Relaxed surfaces of Cu3SbSn2 (P63/mmc)

Miller indices refer to the conventional cell with roughly a = 4.1 Å, c = 15.2 Å. A slab's termination, or an adsorbate's site, needn't be the most stable one. Unless it was free, the lattice is the bulk crystal's, which may come from another functional.

A (10-10) slab (18 Cu, 6 Sb and 12 Sn atoms), relaxed in r2SCAN:
36
Lattice="4.1606 0 0 0 15.0861 0 0 0 23.8884" pbc="T T F"
Sn 0 1.248 7.298
Sn 0 6.295 7.298
Sb 0 11.315 7.381
Cu 2.08 0.016 8.435
Cu 2.08 2.475 8.427
Cu 2.08 5.068 8.427
Cu 2.08 7.527 8.435
Cu 2.08 10.091 8.498
Cu 2.08 12.538 8.498
Sb 0 3.772 9.295
Sn 0 8.784 9.382
Sn 0 13.845 9.382
Sn 2.08 1.233 10.847
Sn 2.08 6.31 10.847
Sb 2.08 11.315 10.945
Cu 0 0 11.944
Cu 0 2.505 11.941
Cu 0 5.038 11.941
Cu 0 7.543 11.944
Cu 0 10.048 11.947
Cu 0 12.581 11.947
Sb 2.08 3.772 12.943
Sn 2.08 8.776 13.041
Sn 2.08 13.853 13.041
Sn 0 1.241 14.506
Sn 0 6.302 14.506
Sb 0 11.315 14.593
Cu 2.08 2.548 15.391
Cu 2.08 4.995 15.391
Cu 2.08 7.559 15.454
Cu 2.08 10.018 15.462
Cu 2.08 12.611 15.462
Cu 2.08 15.07 15.454
Sb 0 3.772 16.507
Sn 0 8.792 16.59
Sn 0 13.838 16.59

A (21-30) slab (48 Cu, 16 Sb and 32 Sn atoms), relaxed in r2SCAN:
96
Lattice="11.0078 0 0 0 15.0861 0 0 0 25.1749" pbc="T T F"
Sn 2.74 8.693 7.47
Sn 2.739 13.779 7.47
Sb 2.731 3.692 7.552
Sn 4.47 1.228 8.045
Sn 4.471 6.156 8.046
Sb 4.501 11.237 8.005
Cu 6.749 7.456 8.689
Cu 6.75 9.989 8.727
Cu 6.75 12.483 8.728
Cu 6.748 15.015 8.69
Cu 6.727 2.398 8.769
Cu 6.727 4.986 8.769
Sb 8.996 3.692 8.914
Sn 9.079 8.698 8.857
Sb 0.579 11.236 8.903
Sn 9.079 13.773 8.857
Sn 0.671 1.148 9.106
Sn 0.67 6.237 9.105
Cu 0.654 3.693 9.199
Cu 0.745 8.744 9.346
Cu 0.744 13.728 9.346
Cu 2.969 7.446 9.943
Cu 2.924 9.993 9.912
Cu 2.924 12.479 9.912
Cu 2.969 15.026 9.944
Cu 2.947 2.442 9.999
Cu 2.947 4.942 9.998
Sn 5.238 8.702 10.41
Sn 5.238 13.77 10.411
Sb 5.271 3.693 10.487
Sn 7.904 1.134 10.722
Sn 7.904 6.25 10.721
Sb 7.941 11.236 10.692
Cu 10.167 2.453 11.09
Cu 10.168 4.931 11.089
Cu 10.204 7.484 11.084
Cu 10.24 9.975 11.057
Cu 10.24 12.496 11.057
Cu 10.204 14.987 11.084
Sb 1.446 3.692 11.893
Sn 1.528 8.685 11.91
Sn 1.528 13.786 11.91
Sb 3.906 11.235 12.101
Sn 3.893 1.16 12.178
Sn 3.894 6.225 12.178
Cu 6.31 2.428 12.611
Cu 6.31 4.957 12.61
Cu 6.29 7.464 12.587
Cu 6.27 9.971 12.564
Cu 6.27 12.5 12.565
Cu 6.29 15.007 12.588
Sn 8.687 8.703 12.997
Sn 8.687 13.768 12.997
Sb 8.674 3.692 13.074
Sn 0.044 1.142 13.265
Sn 0.044 6.243 13.265
Sb 0.127 11.235 13.282
Cu 2.341 2.432 14.118
Cu 2.341 4.953 14.117
Cu 2.376 7.444 14.091
Cu 2.413 9.997 14.085
Cu 2.412 12.474 14.086
Cu 2.376 15.027 14.091
Sb 4.639 3.693 14.483
Sn 4.676 8.677 14.453
Sn 4.676 13.793 14.454
Sb 7.309 11.236 14.688
Sn 7.343 1.158 14.765
Sn 7.343 6.227 14.764
Cu 9.612 7.482 15.231
Cu 9.633 9.985 15.176
Cu 9.634 12.485 15.177
Cu 9.611 14.989 15.232
Cu 9.656 2.45 15.263
Cu 9.656 4.936 15.262
Cu 0.828 1.2 15.829
Cu 0.828 6.185 15.828
Cu 0.918 11.236 15.976
Sn 0.902 8.691 16.069
Sn 0.902 13.78 16.07
Sn 3.502 1.155 16.318
Sb 0.993 3.693 16.272
Sn 3.502 6.23 16.317
Sb 3.584 11.235 16.261
Cu 5.83 2.446 16.448
Cu 5.831 4.94 16.447
Cu 5.854 9.941 16.406
Cu 5.853 12.529 16.406
Cu 5.832 7.472 16.485
Cu 5.832 14.999 16.485
Sn 8.11 8.771 17.13
Sn 8.11 13.699 17.129
Sb 8.08 3.694 17.17
Sb 9.85 11.236 17.623
Sn 9.84 1.15 17.705
Sn 9.841 6.236 17.705

A (10-13) slab (48 Cu, 16 Sb and 32 Sn atoms), relaxed in r2SCAN:
96
Lattice="8.3211 0 0 2.0803 18.559 0 0 0 25.9957" pbc="T T F"
Cu 2.097 12.04 7.621
Cu 6.241 12.029 7.61
Sn 8.322 3.404 8.23
Sb 2.06 9.624 8.299
Sb 6.276 9.611 8.287
Sn 4.158 15.954 8.323
Sn 8.344 15.976 8.343
Sn 4.157 3.53 8.392
Sb 4.158 0.286 8.628
Sn 2.256 6.373 8.579
Sn 6.07 6.373 8.563
Cu 6.261 14.319 8.628
Cu 2.081 1.834 8.746
Cu 6.23 1.842 8.745
Cu 8.329 8.025 8.747
Cu 2.08 14.309 8.684
Cu 4.165 8.137 8.756
Sb 8.309 0.258 8.881
Sn 4.174 12.74 8.887
Sn 8.324 12.699 8.885
Cu 8.32 5.711 9.742
Cu 1.996 4.037 10.016
Cu 6.324 4.041 10.011
Cu 4.175 10.246 10.031
Cu 8.325 10.211 10.041
Cu 6.247 16.432 9.993
Cu 2.094 16.401 10.059
Sn 2.019 1.625 11.311
Sn 6.305 1.625 11.309
Sb 4.159 7.63 11.297
Sn 2.079 13.955 11.309
Sn 6.243 13.964 11.253
Cu 6.244 18.541 11.322
Sb 8.32 7.853 11.39
Cu 2.026 6.03 11.533
Cu 6.297 6.033 11.527
Cu 8.326 12.248 11.549
Cu 4.165 12.262 11.544
Sn 4.164 4.331 11.579
Cu 2.084 18.405 11.595
Sn 2.1 10.521 11.74
Sb 4.201 16.691 11.676
Sb 8.301 16.691 11.673
Sn 6.238 10.525 11.753
Sn 8.32 4.217 11.926
Cu 4.162 1.996 12.913
Cu 2.086 8.09 13.001
Cu 6.234 8.088 13.002
Cu 4.155 14.337 12.995
Cu 8.328 14.339 12.993
Cu 8.32 1.873 13.083
Sn 6.242 18.211 14.07
Sn 8.324 11.902 14.243
Sb 2.04 5.736 14.32
Sb 6.261 5.737 14.323
Sn 4.141 11.907 14.256
Cu 4.157 4.023 14.4
Cu 6.236 10.18 14.446
Sn 2.077 18.096 14.417
Cu 2.076 10.166 14.452
Cu 4.215 16.397 14.463
Cu 8.265 16.395 14.469
Sb 6.242 14.575 14.606
Sn 2.142 2.243 14.684
Sn 6.177 2.243 14.686
Cu 8.318 3.886 14.674
Sn 4.161 8.472 14.686
Sn 8.319 8.464 14.743
Sb 2.082 14.797 14.699
Cu 4.147 6.027 15.937
Cu 8.315 5.996 16.003
Cu 2.066 12.182 15.965
Cu 6.237 12.216 15.954
Cu 4.245 18.391 15.98
Cu 8.238 18.387 15.984
Cu 6.242 16.717 16.253
Sb 4.173 3.611 17.115
Sn 2.067 9.687 17.108
Sn 6.238 9.729 17.11
Cu 2.08 2.035 17.25
Cu 2.075 14.29 17.239
Cu 6.233 14.403 17.248
Cu 6.252 2.027 17.251
Cu 4.161 8.119 17.312
Sb 8.324 3.582 17.368
Cu 8.301 8.109 17.368
Sn 3.985 16.055 17.417
Sn 8.492 16.055 17.433
Sn 8.324 0.339 17.604
Sn 2.083 6.473 17.673
Sn 6.218 6.452 17.653
Sb 4.181 12.804 17.697
Sb 8.286 12.816 17.709
Sn 4.16 0.465 17.765
Cu 4.144 10.388 18.375
Cu 8.321 10.399 18.385

A (11-23) slab (36 Cu, 12 Sb and 24 Sn atoms), relaxed in r2SCAN with the first 27 atoms held:
72
Lattice="7.2063 0 0 3.6032 16.326 0 0 0 25.7999" pbc="T T F"
Sn 1.201 3.456 10.985
Sb 4.804 8.865 10.971
Sn 8.407 14.273 10.957
Cu 3.603 4.585 11.451
Cu 7.206 10.028 11.452
Cu 3.603 15.467 11.451
Sb 2.402 0.304 11.932
Sn 6.005 5.713 11.918
Sn 9.608 11.222 11.946
Cu 7.206 1.467 12.413
Cu 3.603 6.907 12.412
Cu 7.206 12.35 12.412
Sn 4.804 2.661 12.907
Sb 8.407 8.07 12.893
Sn 4.804 13.478 12.879
Cu 7.206 3.789 13.374
Cu 3.603 9.232 13.374
Cu 7.206 14.672 13.373
Sn 2.402 4.917 13.84
Sn 6.005 10.427 13.868
Sb 9.608 15.835 13.854
Cu 3.603 0.672 14.335
Cu 7.206 6.111 14.334
Cu 3.603 11.555 14.335
Sn 1.201 1.866 14.829
Sb 4.804 7.274 14.815
Sn 8.407 12.683 14.801
Sn 1.402 4.88 7.332
Cu 3.642 6.112 7.839
Sb 2.609 2.054 7.857
Sn 9.693 12.936 7.912
Sn 5.968 7.326 8.142
Cu 7.315 2.949 8.657
Cu 3.594 8.411 8.729
Sb 8.382 9.318 8.733
Cu 7.244 13.749 8.709
Sn 4.797 14.734 8.78
Sn 4.776 4.037 8.954
Cu 7.117 5.331 9.508
Cu 3.398 10.783 9.469
Cu 7.083 16.157 9.451
Cu 1.176 0.906 9.691
Cu 8.265 11.708 9.778
Sb 5.833 1.037 9.893
Sn 5.727 11.888 9.91
Sn 2.311 6.462 10.03
Cu 3.519 2.227 10.49
Cu 7.184 7.664 10.55
Cu 3.524 13.129 10.526
Cu 7.167 8.462 15.244
Cu 3.535 3.001 15.291
Cu 3.528 13.912 15.287
Sn 5.902 4.154 15.714
Sn 2.377 9.621 15.807
Sb 5.829 15.12 15.931
Cu 3.508 5.364 16.127
Cu 8.374 15.229 16.094
Cu 7.168 10.797 16.249
Cu 10.677 16.305 16.312
Sn 4.776 12.085 16.825
Sb 8.378 6.662 16.878
Sn 4.785 1.404 17.018
Cu 7.27 2.335 17.132
Cu 7.311 13.161 17.133
Cu 3.671 7.618 17.217
Sn 6.051 8.803 17.696
Sn 2.424 3.493 17.777
Cu 7.137 4.671 17.926
Sb 9.807 14.06 17.92
Cu 3.701 10 17.968
Sb 4.685 5.493 18.465
Sn 8.633 11.228 18.472
